Relaxed crystal structures

Na3TaS4 (Cmc21), relaxed in PBE:
{"group": "Cmc2_1", "cell": {"a": 10.057, "b": 10.624, "c": 7.17}, "sites": [["Na", "8b", 0.2837, 0.04, 0], ["Na", "4a", 0, 0.1931, 0.5079], ["Ta", "4a", 0, 0.2571, -0.0002], ["S", "8b", 0.1843, 0.2816, 0.1821], ["S", "4a", 0, 0.4071, 0.7678], ["S", "4a", 0, 0.059, 0.8723]]}

Na3BiS3 (R3c), relaxed in PBE:
{"group": "R3c", "cell": {"a": 11.942, "c": 7.987}, "sites": [["Na", "18b", 0.3797, 0.2642, 0.135], ["Bi", "6a", 0, 0, 0.0889], ["S", "18b", 0.2083, 0.0484, 0.9272]]}

Na3SbS3 (R3m), relaxed in PBE:
{"group": "R3m", "cell": {"a": 12.442, "c": 4.439}, "sites": [["Na", "9b", 0.1523, 0.8477, 0], ["Sb", "3a", 0, 0, 0.1149], ["S", "9b", 0.2313, 0.7687, 0.5305]]}
